Relaxed crystal structures

Y3C4Br2 (C2/m), relaxed in r2SCAN+rVV10:
{"group": "C2/m", "cell": {"a": 7.014, "b": 3.742, "c": 13.432, "beta": 105.15}, "sites": [["Y", "2a", 0, 0, 0], ["Y", "4i", 0.8677, 0, 0.2348], ["C", "4i", 0.3435, 0, 0.097], ["C", "4i", 0.5278, 0, 0.1517], ["Br", "4i", 0.2777, 0, 0.3789]]}

Y2C2BrF (C2/m), relaxed in r2SCAN+rVV10:
{"group": "C2/m", "cell": {"a": 6.978, "b": 3.725, "c": 16.25, "beta": 92.02}, "sites": [["Y", "4i", 0.2191, 0, 0.1067], ["Y", "4i", 0.9771, 0, 0.2868], ["C", "4i", 0.5167, 0, 0.1734], ["C", "4i", 0.6777, 0, 0.2205], ["Br", "4i", 0.3296, 0, 0.4029], ["F", "4i", 0.8365, 0, 0.0386]]}

Y3C3SBr (C2/m), relaxed in r2SCAN+rVV10:
{"group": "C2/m", "cell": {"a": 6.878, "b": 3.748, "c": 23.064, "beta": 95.95}, "sites": [["Y", "4i", 0.399, 0, 0.0651], ["Y", "4i", 0.1448, 0, 0.2197], ["Y", "4i", 0.9428, 0, 0.3491], ["C", "4i", 0.0836, 0, 0.017], ["C", "4i", 0.4591, 0, 0.2681], ["C", "4i", 0.627, 0, 0.302], ["S", "4i", 0.7719, 0, 0.1424], ["Br", "4i", 0.3126, 0, 0.4312]]}

Y3C3SCl (C2/m), relaxed in r2SCAN+rVV10:
{"group": "C2/m", "cell": {"a": 6.839, "b": 3.731, "c": 22.521, "beta": 95.92}, "sites": [["Y", "4i", 0.4002, 0, 0.067], ["Y", "4i", 0.1454, 0, 0.2259], ["Y", "4i", 0.9456, 0, 0.3592], ["C", "4i", 0.0838, 0, 0.0176], ["C", "4i", 0.4607, 0, 0.2757], ["C", "4i", 0.629, 0, 0.3107], ["S", "4i", 0.7727, 0, 0.1465], ["Cl", "4i", 0.315, 0, 0.4348]]}

Y4C4I3 (C2/m), relaxed in r2SCAN+rVV10:
{"group": "C2/m", "cell": {"a": 7.395, "b": 3.815, "c": 18.111, "beta": 101.86}, "sites": [["Y", "4i", 0.4135, 0, 0.1357], ["Y", "4i", 0.209, 0, 0.283], ["C", "4i", 0.7216, 0, 0.1876], ["C", "4i", 0.8999, 0, 0.2229], ["I", "2a", 0, 0, 0], ["I", "4i", 0.604, 0, 0.4015]]}

YCCl (P21/c), relaxed in r2SCAN+rVV10:
{"group": "P2_1/a", "cell": {"a": 6.651, "b": 3.826, "c": 9.439, "beta": 94.14}, "sites": [["Y", "4e", 0.7965, 0.5352, 0.164], ["C", "4e", 0.9501, 0.0899, 0.0457], ["Cl", "4e", 0.6493, 0.0201, 0.3437]]}

YCCl (C2/m), relaxed in r2SCAN+rVV10:
{"group": "C2/m", "cell": {"a": 6.844, "b": 3.72, "c": 19.101, "beta": 103.26}, "sites": [["Y", "4i", 0.6742, 0, 0.0798], ["Y", "4i", 0.572, 0, 0.4202], ["C", "4i", 0.9344, 0, 0.0209], ["C", "4i", 0.9077, 0, 0.4792], ["Cl", "4i", 0.3879, 0, 0.171], ["Cl", "4i", 0.1691, 0, 0.3291]]}
